Relaxed structures from a DFT study of a vacancy of Ga next to interstitial H in GaN (P63mc)

They can include metastable forms and reference structures, such as a clean host or a free molecule. Learned potentials proposed many of the starting structures, and made any amorphous part.

A periodic cell (Ga77HN78, charge -1, net moment 1 μB), relaxed in HSE06:
156
Lattice="11.1438 -2.7574 5.1846 -1.592 -8.2721 10.3692 6.3679 -5.5148 -10.3692" pbc="T T T"
N 7.958 -6.437 -8.415
Ga 6.365 -7.355 -7.781
N 6.374 -7.354 -5.823
N 9.552 -7.354 -5.825
N 12.732 -7.354 -5.829
N 4.783 -4.588 -5.822
Ga 6.375 -9.184 -5.164
Ga 7.967 -6.433 -5.182
Ga 11.146 -6.433 -5.189
Ga 4.82 -6.419 -5.15
N 6.376 -9.192 -3.224
N 9.551 -9.191 -3.232
N 12.727 -9.191 -3.249
N 15.923 -9.193 -3.245
N 4.785 -6.426 -3.219
N 7.96 -6.434 -3.229
N 11.143 -6.435 -3.232
N 3.184 -3.676 -3.231
N 6.368 -3.673 -3.231
Ga 4.744 -10.09 -2.602
Ga 7.958 -10.114 -2.59
Ga 11.142 -10.118 -2.596
Ga 14.321 -10.125 -2.648
Ga 6.366 -7.358 -2.584
Ga 9.551 -7.356 -2.592
Ga 12.734 -7.358 -2.594
Ga 15.918 -7.358 -2.594
Ga 4.777 -4.592 -2.587
Ga 7.958 -4.594 -2.593
N 14.331 -9.856 -0.729
N 6.362 -12.872 -0.637
N 4.792 -10.122 -0.619
N 7.958 -10.111 -0.636
N 11.135 -10.111 -0.644
N 6.367 -7.354 -0.632
N 9.55 -7.355 -0.638
N 3.181 -7.333 -0.623
N 12.727 -7.346 -0.638
N 4.774 -4.597 -0.635
N 7.959 -4.6 -0.639
N 11.141 -4.594 -0.638
N 3.184 -1.839 -0.639
Ga 7.958 -11.952 0
Ga 11.193 -11.973 -0.013
Ga 4.774 -11.949 0
Ga 6.365 -9.197 0.002
Ga 9.55 -9.2 -0.001
Ga 12.689 -9.19 0.026
Ga 4.769 -6.435 0
Ga 7.958 -6.436 -0.001
Ga 11.136 -6.429 0
Ga 14.326 -6.436 -0.001
Ga 3.184 -3.675 -0.003
Ga 6.366 -3.675 0
Ga 1.594 -0.92 -0.003
N 9.55 -14.707 1.95
N 3.181 -9.193 1.939
N 4.773 -11.955 1.958
N 7.956 -11.951 1.956
N 11.14 -11.948 1.952
N 6.37 -9.191 1.957
N 9.552 -9.192 1.954
N 12.732 -9.187 1.962
N 1.585 -6.432 1.957
N 4.775 -6.434 1.956
N 7.961 -6.434 1.953
N 11.143 -6.433 1.954
N 3.179 -3.677 1.953
N 6.366 -3.678 1.955
N 9.552 -3.676 1.953
N 14.349 -11.938 2.052
Ga 12.783 -12.839 2.541
Ga 6.367 -12.868 2.592
Ga 9.562 -12.865 2.583
Ga 14.33 -10.152 2.575
Ga 4.77 -10.109 2.579
Ga 7.961 -10.113 2.589
Ga 11.147 -10.123 2.59
Ga 3.18 -7.359 2.58
Ga 6.366 -7.353 2.588
Ga 9.552 -7.356 2.589
Ga 12.737 -7.356 2.594
Ga 1.588 -4.596 2.592
Ga 4.774 -4.595 2.587
Ga 7.959 -4.593 2.587
Ga 11.144 -4.593 2.587
Ga 3.187 -1.837 2.588
Ga 6.376 -1.828 2.58
N 14.325 -15.624 4.543
N 6.368 -12.868 4.548
N 9.548 -12.869 4.544
N 12.722 -12.876 4.548
N 1.593 -10.113 4.542
N 4.775 -10.107 4.536
N 7.961 -10.112 4.541
N 11.143 -10.111 4.548
N 3.18 -7.355 4.537
N 6.365 -7.353 4.538
N 9.55 -7.354 4.544
N 12.732 -7.349 4.547
N 1.588 -4.595 4.547
N 4.77 -4.595 4.537
N 7.958 -4.596 4.542
N 11.144 -4.596 4.542
Ga 14.324 -11.95 5.142
Ga 12.732 -14.7 5.176
Ga 11.149 -11.955 5.177
Ga 4.781 -11.937 5.186
Ga 7.962 -11.948 5.183
Ga 3.185 -9.19 5.183
Ga 6.368 -9.191 5.18
Ga 9.552 -9.196 5.18
Ga 12.737 -9.191 5.183
Ga 1.592 -6.437 5.185
Ga 4.772 -6.435 5.179
Ga 7.954 -6.438 5.177
Ga 11.142 -6.433 5.181
Ga 3.183 -3.679 5.184
Ga 6.36 -3.674 5.169
Ga 9.553 -3.672 5.171
N 12.733 -14.713 7.14
N 7.959 -11.951 7.137
N 11.14 -11.949 7.139
N 3.187 -9.19 7.136
N 6.371 -9.199 7.117
N 9.549 -9.193 7.133
N 1.592 -6.436 7.137
N 4.768 -6.428 7.117
N 7.954 -6.438 7.127
N 11.139 -6.435 7.136
Ga 9.55 -12.868 7.775
Ga 12.738 -12.869 7.766
Ga 1.597 -10.107 7.776
Ga 4.785 -10.102 7.786
Ga 7.953 -10.107 7.775
Ga 11.139 -10.112 7.775
Ga 6.355 -7.358 7.82
Ga 9.537 -7.352 7.757
Ga -0.002 -7.35 7.778
Ga 3.192 -7.349 7.786
N 4.772 -10.13 9.733
N 7.958 -10.115 9.726
N 11.144 -10.113 9.73
N 6.289 -7.398 9.682
N 9.608 -7.388 9.705
N 3.163 -7.347 9.733
H 8.749 -6.958 10.068
Ga 11.145 -11.951 10.366
Ga 7.952 -11.943 10.367
Ga 3.196 -9.184 10.358
Ga 9.542 -9.215 10.381
Ga 6.372 -9.137 10.355
N 11.146 -11.95 12.321
N 6.367 -9.193 12.319
N 9.556 -9.195 12.325
Ga 7.954 -10.098 12.953

A periodic cell (Ga77HN78, charge -2), relaxed in HSE06:
156
Lattice="11.1438 -2.7574 5.1846 -1.592 -8.2721 10.3692 6.3679 -5.5148 -10.3692" pbc="T T T"
N 7.961 -6.436 -8.415
Ga 6.359 -7.35 -7.776
N 9.552 -7.352 -5.823
N 12.73 -7.358 -5.828
N 6.376 -7.345 -5.824
N 4.801 -4.565 -5.816
Ga 6.366 -9.17 -5.171
Ga 4.741 -6.446 -5.194
Ga 7.956 -6.43 -5.184
Ga 11.146 -6.435 -5.185
N 12.726 -9.193 -3.251
N 15.929 -9.192 -3.251
N 6.376 -9.194 -3.225
N 9.551 -9.192 -3.232
N 4.784 -6.427 -3.228
N 7.961 -6.434 -3.228
N 11.144 -6.435 -3.231
N 3.184 -3.675 -3.234
N 6.371 -3.67 -3.229
Ga 4.749 -10.097 -2.593
Ga 7.96 -10.111 -2.59
Ga 11.152 -10.117 -2.59
Ga 6.357 -7.354 -2.596
Ga 9.553 -7.356 -2.593
Ga 12.737 -7.371 -2.578
Ga 15.917 -7.368 -2.578
Ga 4.777 -4.602 -2.6
Ga 7.957 -4.594 -2.594
Ga 14.325 -10.11 -2.543
N 14.346 -9.973 -0.691
N 6.362 -12.873 -0.636
N 4.801 -10.128 -0.608
N 7.964 -10.11 -0.635
N 11.144 -10.111 -0.643
N 6.366 -7.356 -0.636
N 9.549 -7.355 -0.638
N 3.18 -7.336 -0.627
N 12.717 -7.336 -0.632
N 4.77 -4.603 -0.64
N 7.958 -4.603 -0.639
N 11.137 -4.59 -0.636
N 3.183 -1.84 -0.64
Ga 4.773 -11.953 0.007
Ga 7.958 -11.951 -0.001
Ga 11.203 -11.969 -0.016
Ga 6.371 -9.197 0.003
Ga 9.569 -9.202 -0.004
Ga 12.783 -9.235 -0.015
Ga 4.765 -6.441 -0.007
Ga 7.958 -6.44 -0.005
Ga 11.143 -6.434 -0.001
Ga 14.327 -6.446 -0.012
Ga 3.182 -3.679 -0.008
Ga 6.36 -3.685 -0.003
Ga 1.593 -0.921 -0.002
N 3.181 -9.195 1.935
N 7.96 -6.435 1.95
N 9.55 -14.709 1.95
N 4.774 -11.956 1.962
N 7.956 -11.95 1.957
N 11.14 -11.951 1.953
N 6.373 -9.19 1.959
N 9.554 -9.192 1.954
N 12.735 -9.19 1.953
N 1.584 -6.431 1.956
N 4.775 -6.436 1.953
N 11.141 -6.432 1.956
N 3.179 -3.678 1.951
N 6.363 -3.684 1.953
N 9.551 -3.678 1.953
N 14.346 -11.963 2.108
Ga 14.332 -10.159 2.549
Ga 6.367 -12.868 2.595
Ga 9.564 -12.865 2.583
Ga 12.777 -12.851 2.551
Ga 4.77 -10.11 2.579
Ga 7.965 -10.112 2.589
Ga 11.158 -10.12 2.58
Ga 3.179 -7.361 2.577
Ga 6.367 -7.352 2.589
Ga 9.553 -7.356 2.589
Ga 12.739 -7.366 2.581
Ga 1.584 -4.594 2.592
Ga 4.772 -4.599 2.587
Ga 7.958 -4.595 2.588
Ga 11.144 -4.595 2.588
Ga 3.186 -1.837 2.589
Ga 6.373 -1.836 2.584
N 14.324 -15.626 4.544
N 6.373 -12.863 4.55
N 9.548 -12.869 4.545
N 1.592 -10.107 4.543
N 4.781 -10.097 4.536
N 7.964 -10.11 4.542
N 11.142 -10.111 4.546
N 3.178 -7.353 4.536
N 9.549 -7.352 4.543
N 6.367 -7.347 4.537
N 12.731 -7.35 4.543
N 1.586 -4.592 4.547
N 4.769 -4.596 4.536
N 7.958 -4.594 4.536
N 11.144 -4.595 4.54
N 12.714 -12.884 4.56
Ga 14.324 -11.953 5.127
Ga 12.729 -14.707 5.186
Ga 11.147 -11.955 5.18
Ga 4.78 -11.934 5.186
Ga 7.963 -11.947 5.184
Ga 3.185 -9.19 5.182
Ga 6.371 -9.185 5.181
Ga 9.555 -9.192 5.18
Ga 12.739 -9.193 5.178
Ga 1.589 -6.433 5.185
Ga 4.772 -6.434 5.181
Ga 7.953 -6.428 5.191
Ga 11.142 -6.433 5.179
Ga 3.182 -3.678 5.185
Ga 6.364 -3.679 5.183
Ga 9.549 -3.675 5.183
N 12.733 -14.717 7.145
N 7.961 -11.95 7.139
N 11.139 -11.947 7.143
N 3.188 -9.189 7.137
N 6.372 -9.199 7.116
N 9.549 -9.189 7.134
N 1.593 -6.436 7.138
N 4.769 -6.428 7.116
N 7.952 -6.43 7.124
N 11.14 -6.434 7.133
Ga 9.551 -12.87 7.779
Ga 12.739 -12.872 7.766
Ga 1.598 -10.112 7.773
Ga 4.787 -10.101 7.787
Ga 7.953 -10.104 7.776
Ga 11.137 -10.108 7.778
Ga -0.001 -7.352 7.778
Ga 6.365 -7.351 7.825
Ga 3.197 -7.347 7.789
Ga 9.527 -7.339 7.758
N 4.762 -10.145 9.734
N 7.955 -10.118 9.727
N 11.137 -10.107 9.733
N 6.258 -7.435 9.677
N 9.603 -7.382 9.705
N 3.159 -7.348 9.736
H 8.76 -6.896 10.043
Ga 7.952 -11.944 10.367
Ga 11.144 -11.949 10.364
Ga 3.195 -9.184 10.358
Ga 6.36 -9.152 10.357
Ga 9.532 -9.201 10.382
N 11.147 -11.951 12.321
N 6.362 -9.204 12.322
N 9.556 -9.201 12.327
Ga 7.952 -10.101 12.957
